Relaxed structures from a DFT study of Al substituting for Ru at the coincidence interface of RuAl(110) with Ti-terminated TiN(111)

They can include metastable forms and reference structures, such as a clean host or a free molecule. Learned potentials proposed many of the starting structures, and made any amorphous part.

A periodic cell (Al79N63Ru77Ti84), relaxed in r2SCAN with the first 68 atoms held:
303
Lattice="-2.9827 8.4365 0 -17.8964 -4.2182 0 0.049 0.2962 22.4024" pbc="T T T"
N -12.57 -0.913 18.349
N -15.535 -0.338 18.343
N -14.607 4.693 18.337
N -14.542 -3.151 18.364
N -17.485 -2.55 18.403
N -9.612 -1.518 18.416
N -18.515 0.248 18.357
N -7.617 0.705 18.439
N -10.617 1.309 18.4
N -13.598 1.882 18.378
N -16.556 2.457 18.387
N -19.497 3.048 18.406
N -8.658 3.514 18.415
N -11.647 4.104 18.364
N -3.623 5.074 18.389
N -6.622 5.694 18.447
N -4.571 7.875 18.431
N -4.587 0.071 18.464
N -2.596 2.283 18.455
N -5.631 2.909 18.454
N -9.627 6.313 18.472
Ti -12.896 -2.577 19.523
Ti -15.791 -1.997 19.533
Ti -11.995 2.434 19.497
Ti -0.883 2.808 19.515
Ti -14.958 3.036 19.514
Ti -12.997 5.222 19.54
Ti -4.922 6.165 19.546
Ti -7.98 -0.923 19.558
Ti -10.929 -0.317 19.562
Ti -13.887 0.222 19.587
Ti -2.849 0.608 19.623
Ti -16.855 0.752 19.596
Ti -5.904 1.201 19.615
Ti -8.972 1.828 19.593
Ti -3.946 3.429 19.582
Ti -17.883 3.623 19.553
Ti -7.011 4.033 19.61
Ti -10.038 4.619 19.611
Ti -1.94 5.539 19.564
Ti -7.95 6.827 19.589
Ti -2.895 8.449 19.572
Ru -15.34 4.634 21.64
Ru -18.453 4.808 21.649
Ru -12.335 0.42 21.672
Ru -9.36 0.365 21.673
Ru -15.378 0.53 21.69
Ru -18.414 0.641 21.697
Ru -0.652 0.641 21.748
Ru -12.19 4.625 21.726
Ru -3.452 4.836 21.716
Ru -6.486 0.363 21.788
Ru -9.165 4.659 21.817
Ru -6.302 4.822 21.774
Al -10.859 -1.746 21.929
Al -13.932 -1.593 21.899
Al -17.003 -1.483 21.92
Ru -3.638 0.549 21.852
Al -13.752 2.548 21.922
Al -10.732 2.527 21.921
Al -16.845 2.63 21.941
Al -7.798 2.546 21.99
Al -4.996 2.647 22.024
Al -2.088 2.718 21.974
Al -19.919 2.755 21.967
Al -10.791 6.669 22.092
Al -4.99 6.977 22.1
Al -7.888 6.814 22.215
Al -16.942 -3.951 1.51
Ru -15.445 -1.875 1.532
Ru -12.425 -1.934 1.526
Al -16.937 0.247 1.507
Al -13.908 0.19 1.49
Al -10.91 0.158 1.506
Ru -15.4 2.31 1.54
Al -16.917 4.436 1.487
Al -13.892 4.381 1.503
Al -2.034 4.483 1.548
Ru -9.433 -1.963 1.6
Ru -18.444 -1.84 1.586
Al -7.975 0.178 1.578
Al -2.05 0.269 1.615
Ru -12.385 2.274 1.554
Ru -9.419 2.284 1.597
Ru -6.465 2.32 1.646
Ru -18.424 2.362 1.559
Ru -3.511 2.36 1.632
Al -10.886 4.369 1.6
Al -4.969 4.454 1.631
Ru -3.508 6.595 1.639
Al -5.016 0.224 1.667
Al -7.9 4.411 1.669
Ru -9.443 6.496 1.735
Ru -6.462 6.566 1.738
Al -13.925 -1.901 3.644
Ru -18.42 0.222 3.647
Ru -15.42 0.213 3.604
Ru -12.42 0.199 3.613
Ru -0.479 0.232 3.647
Ru -18.401 4.44 3.63
Ru -15.416 4.421 3.619
Al -16.914 -1.884 3.676
Al -10.939 -1.912 3.682
Ru -9.451 0.198 3.669
Ru -6.512 0.206 3.698
Ru -3.496 0.23 3.741
Al -19.889 2.326 3.722
Al -16.92 2.322 3.659
Al -13.919 2.309 3.653
Al -10.925 2.313 3.705
Al -2.015 2.33 3.75
Ru -12.436 4.407 3.664
Ru -9.442 4.423 3.734
Ru -3.49 4.441 3.721
Al -7.962 2.326 3.76
Al -4.979 2.327 3.791
Ru -6.454 4.438 3.765
Al -10.967 6.522 3.777
Al -7.949 6.545 3.845
Al -4.971 6.551 3.816
Al -16.916 0.203 5.701
Al -13.927 0.212 5.677
Al -10.93 0.232 5.735
Al -5.083 0.225 5.733
Al -1.885 0.208 5.694
Al -16.912 4.423 5.737
Ru -18.383 -1.912 5.817
Ru -15.407 -1.911 5.76
Ru -12.428 -1.889 5.763
Ru -9.468 -1.876 5.838
Al -7.969 0.234 5.82
Ru -18.398 2.303 5.804
Ru -15.427 2.32 5.755
Ru -12.45 2.339 5.773
Ru -9.461 2.351 5.846
Al -19.882 4.417 5.77
Al -13.936 4.44 5.753
Al -10.968 4.447 5.804
Al -1.997 4.396 5.802
Ru -6.488 2.344 5.892
Al -4.967 4.426 5.87
Al -7.971 4.467 5.859
Ru -3.462 6.518 5.866
Ru -9.478 6.56 5.891
Ru -3.483 2.218 5.973
Ru -6.464 6.647 5.998
Al -13.891 -1.904 7.834
Ru -15.42 0.189 7.771
Ru -12.441 0.253 7.78
Al -13.984 2.348 7.847
Al -16.864 -1.946 7.887
Al -10.944 -1.858 7.91
Ru -18.352 0.197 7.882
Al -3.445 0.183 7.878
Ru -0.574 0.165 7.934
Ru -9.455 0.274 7.912
Al -16.909 2.324 7.886
Al -11.012 2.368 7.907
Ru -18.4 4.402 7.883
Ru -15.429 4.445 7.869
Ru -12.476 4.471 7.911
Ru -6.388 0.251 7.99
Al -19.867 2.28 7.966
Al -7.989 2.371 8.006
Al -5.065 2.421 8.028
Al -1.856 2.369 7.981
Ru -9.525 4.446 7.962
Ru -3.443 4.355 7.977
Ru -6.512 4.486 7.982
Al -4.862 6.409 8.013
Al -8.078 6.479 8.021
Al -10.975 6.591 7.998
Al -13.948 0.233 9.699
Al -16.832 0.084 9.821
Al -11.039 0.371 9.818
Al -19.768 4.339 9.937
Al -16.847 4.407 9.889
Al -14.036 4.503 9.923
Al -7.975 0.354 9.974
Al -1.901 4.299 9.965
Al -5.025 4.439 9.979
Al -11.115 4.51 9.999
Al -8.09 4.495 10.001
Ru -15.218 -1.936 10.062
Ru -12.366 -1.753 10.127
Al -1.761 0.095 10.115
Al -4.995 0.217 10.106
Ru -15.534 2.234 10.143
Ru -12.672 2.383 10.096
Ru -18.203 -2.006 10.159
Ru -9.485 -1.749 10.241
Ru -18.39 2.235 10.198
Ru -3.404 2.22 10.212
Ru -9.647 2.411 10.184
Ru -3.424 6.386 10.215
Ru -9.498 6.613 10.235
Ru -6.46 6.599 10.165
Ru -6.498 2.42 10.274
Ti -12.95 -2.583 12.301
Ti -16 -1.99 12.296
Ti -13.888 0.229 12.324
Ti -11.799 2.437 12.303
Ti -14.825 3.022 12.306
Ti -3.945 3.425 12.327
Ti -17.889 3.625 12.332
Ti -12.867 5.227 12.321
Ti -4.979 6.306 12.318
Ti -7.958 6.836 12.338
Ti -7.93 -1.064 12.353
Ti -10.876 -0.457 12.356
Ti -3.072 0.607 12.399
Ti -16.916 0.888 12.37
Ti -5.965 1.204 12.423
Ti -8.842 1.834 12.373
Ti -1.036 2.823 12.358
Ti -6.882 4.016 12.414
Ti -9.844 4.622 12.418
Ti -1.995 5.729 12.36
Ti -3.046 8.465 12.419
N -12.211 0.742 13.442
N -11.238 -2.085 13.476
N -14.267 -1.452 13.452
N -17.264 -0.821 13.487
N -9.243 0.136 13.498
N -1.369 1.166 13.519
N -15.215 1.361 13.468
N -18.211 1.98 13.528
N -10.19 2.952 13.55
N -13.179 3.54 13.499
N -2.338 4.003 13.505
N -16.206 4.146 13.461
N -5.276 4.594 13.52
N -19.234 4.772 13.466
N -8.24 5.174 13.539
N -11.221 5.747 13.515
N -6.286 -0.47 13.569
N -4.313 1.773 13.551
N -7.235 2.367 13.584
N -3.324 6.804 13.557
N -6.302 7.39 13.571
Ti -14.587 -3.136 14.645
Ti -17.562 -2.523 14.693
Ti -9.576 -1.545 14.701
Ti -12.572 -0.931 14.675
Ti -15.573 -0.322 14.669
Ti -18.567 0.299 14.705
Ti -7.617 0.675 14.748
Ti -10.569 1.275 14.69
Ti -13.541 1.862 14.656
Ti -2.646 2.299 14.718
Ti -16.532 2.49 14.678
Ti -19.524 3.111 14.71
Ti -11.566 4.094 14.725
Ti -14.566 4.7 14.674
Ti -3.64 5.126 14.707
Ti -6.616 5.712 14.725
Ti -9.577 6.294 14.732
Ti -4.641 0.083 14.778
Ti -5.601 2.898 14.758
Ti -8.572 3.5 14.768
Ti -4.632 7.928 14.752
N -12.905 -2.606 15.908
N -15.882 -2.004 15.924
N -10.921 -0.391 15.934
N -13.902 0.206 15.909
N -16.88 0.806 15.928
N -11.912 2.414 15.934
N -14.894 3.013 15.916
N -17.873 3.624 15.933
N -12.91 5.235 15.937
N -7.934 -0.99 15.981
N -2.971 0.623 15.995
N -5.949 1.226 16.009
N -8.929 1.82 15.979
N -0.977 2.822 15.956
N -3.962 3.43 15.982
N -6.943 4.043 16
N -9.927 4.642 15.982
N -1.971 5.636 15.958
N -4.956 6.246 15.986
N -7.935 6.847 16.006
N -2.964 8.45 15.962
Ti -14.213 -1.466 17.145
Ti -13.266 3.557 17.149
Ti -11.24 -2.057 17.171
Ti -17.205 -0.876 17.17
Ti -6.281 -0.45 17.241
Ti -9.282 0.164 17.215
Ti -12.26 0.759 17.183
Ti -1.291 1.14 17.229
Ti -15.221 1.345 17.19
Ti -18.196 1.921 17.199
Ti -7.27 2.355 17.243
Ti -10.272 2.962 17.191
Ti -2.313 3.942 17.208
Ti -16.231 4.162 17.156
Ti -5.303 4.565 17.236
Ti -19.193 4.758 17.195
Ti -11.269 5.781 17.224
Ti -3.269 6.754 17.213
Ti -6.265 7.377 17.249
Ti -4.268 1.754 17.273
Ti -8.296 5.193 17.259

A periodic cell (Al79N63Ru77Ti84), relaxed in r2SCAN with the first 68 atoms held:
303
Lattice="-2.9827 8.4365 0 -17.8964 -4.2182 0 0.049 0.2962 22.4024" pbc="T T T"
N -12.57 -0.913 18.349
N -15.535 -0.338 18.343
N -14.607 4.693 18.337
N -14.542 -3.151 18.364
N -17.485 -2.55 18.403
N -9.612 -1.518 18.416
N -18.515 0.248 18.357
N -7.617 0.705 18.439
N -10.617 1.309 18.4
N -13.598 1.882 18.378
N -16.556 2.457 18.387
N -19.497 3.048 18.406
N -8.658 3.514 18.415
N -11.647 4.104 18.364
N -3.623 5.074 18.389
N -6.622 5.694 18.447
N -4.571 7.875 18.431
N -4.587 0.071 18.464
N -2.596 2.283 18.455
N -5.631 2.909 18.454
N -9.627 6.313 18.472
Ti -12.896 -2.577 19.523
Ti -15.791 -1.997 19.533
Ti -11.995 2.434 19.497
Ti -0.883 2.808 19.515
Ti -14.958 3.036 19.514
Ti -12.997 5.222 19.54
Ti -4.922 6.165 19.546
Ti -7.98 -0.923 19.558
Ti -10.929 -0.317 19.562
Ti -13.887 0.222 19.587
Ti -2.849 0.608 19.623
Ti -16.855 0.752 19.596
Ti -5.904 1.201 19.615
Ti -8.972 1.828 19.593
Ti -3.946 3.429 19.582
Ti -17.883 3.623 19.553
Ti -7.011 4.033 19.61
Ti -10.038 4.619 19.611
Ti -1.94 5.539 19.564
Ti -7.95 6.827 19.589
Ti -2.895 8.449 19.572
Ru -15.34 4.634 21.64
Ru -18.453 4.808 21.649
Ru -12.335 0.42 21.672
Ru -9.36 0.365 21.673
Ru -15.378 0.53 21.69
Ru -18.414 0.641 21.697
Ru -0.652 0.641 21.748
Ru -12.19 4.625 21.726
Ru -3.452 4.836 21.716
Ru -6.486 0.363 21.788
Ru -9.165 4.659 21.817
Ru -6.302 4.822 21.774
Al -10.859 -1.746 21.929
Al -13.932 -1.593 21.899
Al -17.003 -1.483 21.92
Ru -3.638 0.549 21.852
Al -13.752 2.548 21.922
Al -10.732 2.527 21.921
Al -16.845 2.63 21.941
Al -7.798 2.546 21.99
Al -4.996 2.647 22.024
Al -2.088 2.718 21.974
Al -19.919 2.755 21.967
Al -10.791 6.669 22.092
Al -4.99 6.977 22.1
Al -7.888 6.814 22.215
Al -16.952 -3.953 1.535
Ru -15.446 -1.88 1.533
Ru -12.421 -1.935 1.525
Al -16.932 0.246 1.504
Al -13.908 0.186 1.491
Al -10.904 0.157 1.51
Ru -15.396 2.308 1.541
Al -16.914 4.436 1.487
Al -13.888 4.381 1.503
Al -2.016 4.482 1.522
Ru -9.429 -1.96 1.601
Ru -18.438 -1.844 1.585
Al -7.952 0.177 1.608
Al -2.046 0.266 1.63
Ru -12.386 2.269 1.554
Ru -9.414 2.279 1.599
Ru -6.462 2.309 1.644
Ru -3.508 2.348 1.634
Ru -18.421 2.364 1.558
Al -10.896 4.366 1.578
Al -4.967 4.45 1.615
Ru -3.505 6.599 1.638
Al -5.013 0.219 1.687
Al -7.897 4.406 1.654
Ru -9.439 6.502 1.737
Ru -6.458 6.568 1.738
Al -13.92 -1.904 3.639
Ru -18.409 0.222 3.64
Ru -15.42 0.208 3.605
Ru -12.419 0.194 3.613
Ru -18.395 4.44 3.632
Ru -15.409 4.419 3.619
Al -16.918 -1.895 3.678
Al -10.932 -1.911 3.683
Ru -9.44 0.201 3.677
Ru -0.506 0.224 3.694
Al -19.88 2.34 3.719
Al -16.912 2.322 3.659
Al -13.914 2.307 3.657
Al -10.929 2.303 3.704
Al -1.998 2.321 3.741
Ru -12.431 4.407 3.662
Ru -9.469 4.417 3.688
Ru -6.453 4.431 3.742
Ru -3.451 4.445 3.664
Ru -6.471 0.216 3.76
Ru -3.492 0.22 3.766
Al -7.947 2.32 3.773
Al -4.979 2.327 3.792
Al -10.957 6.537 3.779
Al -7.948 6.542 3.846
Al -4.967 6.546 3.817
Al -16.918 0.191 5.708
Al -13.928 0.21 5.676
Al -10.932 0.222 5.73
Al -16.898 4.418 5.736
Al -8.061 4.439 5.723
Al -4.863 4.423 5.718
Ru -18.384 -1.927 5.82
Ru -15.4 -1.915 5.754
Ru -12.426 -1.895 5.76
Ru -9.457 -1.879 5.838
Al -7.958 0.248 5.84
Al -1.976 0.178 5.841
Ru -18.386 2.297 5.804
Ru -15.425 2.315 5.757
Ru -12.445 2.336 5.778
Ru -9.463 2.34 5.846
Al -19.865 4.414 5.771
Al -13.924 4.437 5.755
Al -10.953 4.445 5.803
Al -1.982 4.406 5.783
Al -4.978 0.219 5.885
Ru -3.463 2.299 5.881
Ru -3.45 6.519 5.862
Ru -9.469 6.563 5.896
Ru -6.465 2.433 5.994
Ru -6.46 6.435 6
Al -13.882 -1.91 7.833
Ru -15.424 0.183 7.776
Ru -12.446 0.249 7.774
Al -13.975 2.342 7.847
Al -16.841 -1.942 7.886
Al -10.951 -1.887 7.904
Ru -18.388 0.149 7.88
Ru -9.494 0.231 7.917
Ru -0.428 0.185 7.933
Al -16.914 2.292 7.891
Al -10.993 2.376 7.909
Ru -18.363 4.393 7.88
Ru -15.412 4.431 7.87
Al -6.495 4.448 7.885
Ru -12.443 4.465 7.916
Ru -3.427 0.148 7.99
Ru -6.494 0.286 8.008
Al -4.866 2.212 8.035
Al -19.848 2.267 7.966
Al -8.088 2.274 8.013
Al -1.95 2.262 7.978
Ru -3.538 4.385 7.953
Ru -9.394 4.47 7.961
Al -10.964 6.583 7.999
Al -4.843 6.586 8.006
Al -8.066 6.661 8.027
Al -13.942 0.227 9.699
Al -16.843 0.069 9.818
Al -11.057 0.363 9.823
Al -19.73 4.335 9.95
Al -1.931 4.294 9.94
Al -16.833 4.392 9.891
Al -14.024 4.493 9.921
Al -1.844 0.094 10.005
Al -4.887 0.182 10.022
Al -7.999 0.357 10.005
Al -11.088 4.516 9.995
Ru -15.205 -1.942 10.065
Ru -12.362 -1.766 10.127
Ru -15.528 2.22 10.143
Ru -12.665 2.382 10.096
Al -4.899 4.402 10.059
Al -8.191 4.494 10.118
Ru -18.197 -2.023 10.165
Ru -9.486 -1.767 10.242
Ru -18.382 2.2 10.2
Ru -9.651 2.4 10.18
Ru -6.478 2.449 10.213
Ru -6.459 6.422 10.153
Ru -3.419 6.423 10.207
Ru -9.499 6.65 10.233
Ru -3.377 2.231 10.264
Ti -12.955 -2.582 12.301
Ti -16.008 -1.99 12.292
Ti -13.89 0.23 12.324
Ti -5.97 1.199 12.349
Ti -11.805 2.437 12.307
Ti -1.044 2.824 12.341
Ti -14.827 3.023 12.306
Ti -17.894 3.629 12.334
Ti -12.869 5.23 12.322
Ti -4.982 6.298 12.324
Ti -7.955 6.823 12.322
Ti -7.93 -1.058 12.36
Ti -10.877 -0.456 12.36
Ti -3.063 0.621 12.39
Ti -16.917 0.892 12.367
Ti -8.847 1.832 12.383
Ti -3.945 3.424 12.397
Ti -6.873 4.03 12.418
Ti -9.858 4.624 12.443
Ti -1.998 5.735 12.353
Ti -3.062 8.468 12.401
N -12.213 0.742 13.443
N -11.24 -2.085 13.477
N -14.27 -1.45 13.452
N -17.266 -0.818 13.485
N -9.244 0.138 13.502
N -1.37 1.168 13.515
N -15.217 1.362 13.469
N -4.32 1.761 13.548
N -18.215 1.982 13.526
N -13.182 3.541 13.5
N -2.333 4.009 13.515
N -16.209 4.147 13.46
N -5.276 4.599 13.536
N -19.243 4.773 13.461
N -8.24 5.174 13.544
N -11.227 5.75 13.522
N -6.281 -0.464 13.555
N -7.233 2.364 13.565
N -10.192 2.949 13.553
N -3.324 6.807 13.556
N -6.305 7.393 13.558
Ti -14.588 -3.134 14.643
Ti -17.565 -2.521 14.687
Ti -9.574 -1.545 14.703
Ti -12.575 -0.93 14.675
Ti -15.573 -0.321 14.669
Ti -18.57 0.301 14.703
Ti -7.61 0.68 14.741
Ti -10.573 1.276 14.694
Ti -13.544 1.862 14.657
Ti -2.641 2.297 14.727
Ti -16.535 2.491 14.678
Ti -19.527 3.115 14.707
Ti -11.568 4.093 14.729
Ti -14.569 4.7 14.674
Ti -3.641 5.133 14.721
Ti -6.615 5.712 14.725
Ti -9.576 6.296 14.735
Ti -4.632 7.93 14.747
Ti -4.642 0.085 14.765
Ti -5.61 2.89 14.755
Ti -8.573 3.501 14.769
N -12.907 -2.606 15.908
N -15.884 -2.004 15.922
N -10.923 -0.391 15.936
N -13.903 0.207 15.91
N -16.88 0.807 15.928
N -11.914 2.413 15.936
N -14.895 3.013 15.916
N -17.875 3.625 15.932
N -12.911 5.236 15.938
N -7.933 -0.988 15.98
N -2.973 0.622 15.992
N -5.949 1.224 16.005
N -8.927 1.82 15.978
N -0.977 2.823 15.956
N -3.964 3.429 15.985
N -6.943 4.041 16
N -9.926 4.643 15.983
N -1.97 5.638 15.959
N -4.958 6.25 15.988
N -7.935 6.849 16.003
N -2.965 8.451 15.96
Ti -14.213 -1.466 17.144
Ti -13.266 3.557 17.149
Ti -11.242 -2.057 17.172
Ti -17.206 -0.876 17.168
Ti -6.282 -0.449 17.239
Ti -9.281 0.164 17.214
Ti -12.261 0.759 17.183
Ti -1.291 1.139 17.227
Ti -15.222 1.345 17.19
Ti -18.197 1.922 17.199
Ti -7.271 2.355 17.242
Ti -10.271 2.963 17.192
Ti -2.312 3.941 17.211
Ti -16.231 4.162 17.156
Ti -5.304 4.564 17.238
Ti -19.194 4.759 17.193
Ti -11.269 5.781 17.224
Ti -3.269 6.755 17.214
Ti -6.265 7.377 17.247
Ti -4.269 1.753 17.27
Ti -8.296 5.194 17.259

A periodic cell (Al78N63Ru78Ti84), relaxed in r2SCAN with the first 68 atoms held:
303
Lattice="-2.9827 8.4365 0 -17.8964 -4.2182 0 0.049 0.2962 22.4024" pbc="T T T"
N -12.57 -0.913 18.349
N -15.535 -0.338 18.343
N -14.607 4.693 18.337
N -14.542 -3.151 18.364
N -17.485 -2.55 18.403
N -9.612 -1.518 18.416
N -18.515 0.248 18.357
N -7.617 0.705 18.439
N -10.617 1.309 18.4
N -13.598 1.882 18.378
N -16.556 2.457 18.387
N -19.497 3.048 18.406
N -8.658 3.514 18.415
N -11.647 4.104 18.364
N -3.623 5.074 18.389
N -6.622 5.694 18.447
N -4.571 7.875 18.431
N -4.587 0.071 18.464
N -2.596 2.283 18.455
N -5.631 2.909 18.454
N -9.627 6.313 18.472
Ti -12.896 -2.577 19.523
Ti -15.791 -1.997 19.533
Ti -11.995 2.434 19.497
Ti -0.883 2.808 19.515
Ti -14.958 3.036 19.514
Ti -12.997 5.222 19.54
Ti -4.922 6.165 19.546
Ti -7.98 -0.923 19.558
Ti -10.929 -0.317 19.562
Ti -13.887 0.222 19.587
Ti -2.849 0.608 19.623
Ti -16.855 0.752 19.596
Ti -5.904 1.201 19.615
Ti -8.972 1.828 19.593
Ti -3.946 3.429 19.582
Ti -17.883 3.623 19.553
Ti -7.011 4.033 19.61
Ti -10.038 4.619 19.611
Ti -1.94 5.539 19.564
Ti -7.95 6.827 19.589
Ti -2.895 8.449 19.572
Ru -15.34 4.634 21.64
Ru -18.453 4.808 21.649
Ru -12.335 0.42 21.672
Ru -9.36 0.365 21.673
Ru -15.378 0.53 21.69
Ru -18.414 0.641 21.697
Ru -0.652 0.641 21.748
Ru -12.19 4.625 21.726
Ru -3.452 4.836 21.716
Ru -6.486 0.363 21.788
Ru -9.165 4.659 21.817
Ru -6.302 4.822 21.774
Al -10.859 -1.746 21.929
Al -13.932 -1.593 21.899
Al -17.003 -1.483 21.92
Ru -3.638 0.549 21.852
Al -13.752 2.548 21.922
Al -10.732 2.527 21.921
Al -16.845 2.63 21.941
Al -7.798 2.546 21.99
Al -4.996 2.647 22.024
Al -2.088 2.718 21.974
Al -19.919 2.755 21.967
Al -10.791 6.669 22.092
Al -4.99 6.977 22.1
Al -7.888 6.814 22.215
Al -16.953 -3.952 1.533
Ru -15.446 -1.88 1.534
Ru -12.423 -1.936 1.526
Al -16.934 0.245 1.506
Al -13.908 0.187 1.491
Al -10.907 0.156 1.508
Ru -15.398 2.308 1.541
Al -16.917 4.435 1.488
Al -13.888 4.38 1.503
Al -2.031 4.484 1.543
Ru -9.428 -1.963 1.602
Ru -18.443 -1.841 1.587
Al -7.956 0.174 1.601
Al -2.044 0.268 1.624
Ru -12.384 2.271 1.555
Ru -9.414 2.278 1.599
Ru -6.462 2.311 1.645
Ru -18.425 2.361 1.56
Ru -3.51 2.355 1.633
Al -10.884 4.365 1.598
Al -4.966 4.453 1.622
Ru -3.508 6.599 1.638
Al -5.015 0.219 1.677
Al -7.901 4.405 1.663
Ru -9.44 6.493 1.734
Ru -6.459 6.566 1.74
Al -13.922 -1.906 3.644
Ru -18.418 0.223 3.645
Ru -15.421 0.207 3.605
Ru -12.418 0.193 3.613
Ru -18.402 4.437 3.632
Ru -15.412 4.416 3.618
Al -16.919 -1.892 3.679
Al -10.935 -1.916 3.682
Ru -9.44 0.193 3.673
Ru -6.475 0.203 3.746
Ru -0.508 0.23 3.694
Al -19.892 2.335 3.723
Al -16.915 2.321 3.66
Al -13.916 2.305 3.657
Al -10.923 2.304 3.705
Al -2.008 2.33 3.741
Ru -12.428 4.404 3.664
Ru -9.439 4.412 3.733
Ru -3.485 4.445 3.709
Ru -3.492 0.223 3.753
Al -7.951 2.312 3.761
Al -4.978 2.325 3.779
Ru -6.454 4.432 3.752
Al -10.953 6.522 3.779
Al -7.955 6.537 3.837
Al -4.963 6.55 3.809
Al -16.919 0.194 5.704
Al -13.927 0.207 5.674
Al -10.928 0.221 5.73
Al -16.903 4.419 5.733
Al -13.93 4.431 5.749
Ru -18.391 -1.923 5.82
Ru -15.407 -1.916 5.759
Ru -12.424 -1.896 5.764
Ru -9.458 -1.885 5.836
Al -7.963 0.223 5.827
Al -1.981 0.2 5.835
Ru -18.396 2.299 5.804
Ru -15.428 2.312 5.76
Ru -12.442 2.331 5.777
Ru -9.454 2.34 5.846
Al -19.873 4.414 5.772
Al -10.958 4.44 5.804
Al -1.989 4.409 5.792
Al -4.977 0.214 5.868
Ru -6.47 2.328 5.893
Ru -3.48 2.307 5.881
Al -7.967 4.439 5.853
Al -4.967 4.424 5.852
Ru -6.461 6.538 5.907
Ru -3.464 6.521 5.869
Ru -9.464 6.551 5.897
Al -13.883 -1.912 7.835
Ru -15.422 0.176 7.773
Ru -12.441 0.25 7.775
Al -13.98 2.338 7.848
Al -16.854 -1.962 7.891
Al -10.942 -1.867 7.908
Ru -18.373 0.144 7.876
Ru -0.456 0.149 7.927
Ru -9.47 0.271 7.907
Al -16.914 2.29 7.891
Al -10.998 2.379 7.911
Ru -18.371 4.388 7.88
Ru -15.419 4.432 7.866
Ru -12.467 4.466 7.91
Ru -6.476 0.246 7.986
Ru -3.454 0.19 7.98
Al -19.851 2.26 7.971
Al -4.967 2.312 8.024
Al -1.946 2.261 7.98
Al -7.994 2.367 8.006
Ru -6.486 4.439 7.97
Ru -3.458 4.384 7.952
Ru -9.499 4.474 7.955
Al -4.949 6.501 8.007
Al -10.975 6.59 8.002
Al -7.975 6.56 8.021
Al -13.943 0.223 9.698
Al -16.84 0.06 9.819
Al -11.041 0.371 9.817
Al -19.745 4.321 9.942
Al -1.915 4.288 9.948
Al -16.833 4.39 9.891
Al -14.03 4.494 9.921
Al -1.848 0.089 9.997
Al -4.921 0.201 10.018
Al -7.993 0.355 9.983
Al -4.992 4.415 9.972
Al -11.103 4.514 9.992
Al -8.084 4.496 9.99
Ru -15.209 -1.95 10.063
Ru -12.361 -1.762 10.124
Ru -15.527 2.216 10.141
Ru -12.667 2.379 10.094
Ru -18.2 -2.037 10.168
Ru -9.489 -1.757 10.24
Ru -18.378 2.203 10.198
Ru -9.645 2.417 10.185
Ru -3.42 6.4 10.218
Ru -6.458 6.514 10.224
Ru -9.5 6.624 10.242
Ru -3.383 2.238 10.267
Ru -6.496 2.412 10.273
Ti -12.953 -2.582 12.299
Ti -16.006 -1.988 12.292
Ti -13.889 0.231 12.323
Ti -11.799 2.437 12.303
Ti -1.044 2.825 12.343
Ti -14.827 3.023 12.304
Ti -17.895 3.629 12.333
Ti -12.867 5.228 12.32
Ti -2.001 5.736 12.349
Ti -4.983 6.303 12.319
Ti -7.95 6.832 12.328
Ti -7.925 -1.065 12.352
Ti -10.875 -0.456 12.356
Ti -3.063 0.615 12.381
Ti -16.917 0.893 12.367
Ti -5.956 1.196 12.392
Ti -8.838 1.833 12.373
Ti -3.953 3.431 12.362
Ti -6.879 4.019 12.4
Ti -9.842 4.622 12.416
Ti -3.059 8.466 12.4
N -12.211 0.743 13.441
N -16.26 -3.662 13.46
N -11.238 -2.085 13.474
N -14.269 -1.45 13.45
N -17.267 -0.818 13.484
N -9.242 0.136 13.497
N -1.37 1.17 13.512
N -15.216 1.363 13.468
N -18.215 1.982 13.525
N -10.189 2.952 13.548
N -13.179 3.541 13.497
N -2.34 4.008 13.508
N -16.208 4.147 13.459
N -5.281 4.597 13.527
N -8.239 5.173 13.536
N -11.22 5.746 13.513
N -6.284 -0.47 13.565
N -4.311 1.769 13.551
N -7.229 2.362 13.576
N -3.323 6.807 13.558
N -6.302 7.392 13.572
Ti -14.588 -3.134 14.643
Ti -17.564 -2.52 14.687
Ti -9.574 -1.545 14.7
Ti -12.573 -0.93 14.673
Ti -15.573 -0.32 14.668
Ti -18.568 0.302 14.701
Ti -7.613 0.676 14.743
Ti -10.569 1.275 14.69
Ti -13.541 1.863 14.655
Ti -2.644 2.297 14.722
Ti -16.534 2.493 14.677
Ti -19.525 3.115 14.707
Ti -11.566 4.093 14.723
Ti -14.567 4.701 14.672
Ti -3.64 5.134 14.716
Ti -6.616 5.71 14.725
Ti -9.577 6.296 14.732
Ti -4.632 7.931 14.748
Ti -4.641 0.084 14.77
Ti -5.606 2.893 14.759
Ti -8.572 3.498 14.765
N -12.906 -2.605 15.907
N -15.884 -2.003 15.922
N -10.921 -0.391 15.934
N -13.902 0.207 15.909
N -16.88 0.807 15.927
N -11.912 2.414 15.933
N -14.894 3.014 15.915
N -17.874 3.626 15.931
N -12.909 5.235 15.935
N -7.934 -0.99 15.979
N -2.971 0.624 15.993
N -5.949 1.225 16.007
N -8.928 1.82 15.978
N -0.977 2.823 15.955
N -3.964 3.431 15.983
N -6.943 4.042 15.999
N -9.926 4.641 15.98
N -1.971 5.637 15.957
N -4.957 6.249 15.988
N -7.935 6.849 16.005
N -2.964 8.452 15.96
Ti -14.213 -1.465 17.144
Ti -13.266 3.557 17.148
Ti -11.241 -2.057 17.171
Ti -17.206 -0.875 17.168
Ti -6.282 -0.45 17.241
Ti -9.281 0.164 17.214
Ti -12.26 0.759 17.182
Ti -1.291 1.14 17.228
Ti -15.222 1.345 17.189
Ti -18.197 1.922 17.198
Ti -7.271 2.356 17.241
Ti -10.272 2.962 17.19
Ti -2.313 3.941 17.207
Ti -16.231 4.163 17.155
Ti -5.304 4.565 17.237
Ti -19.194 4.759 17.193
Ti -11.268 5.78 17.223
Ti -3.269 6.755 17.213
Ti -6.265 7.377 17.246
Ti -4.268 1.754 17.271
Ti -8.296 5.193 17.258
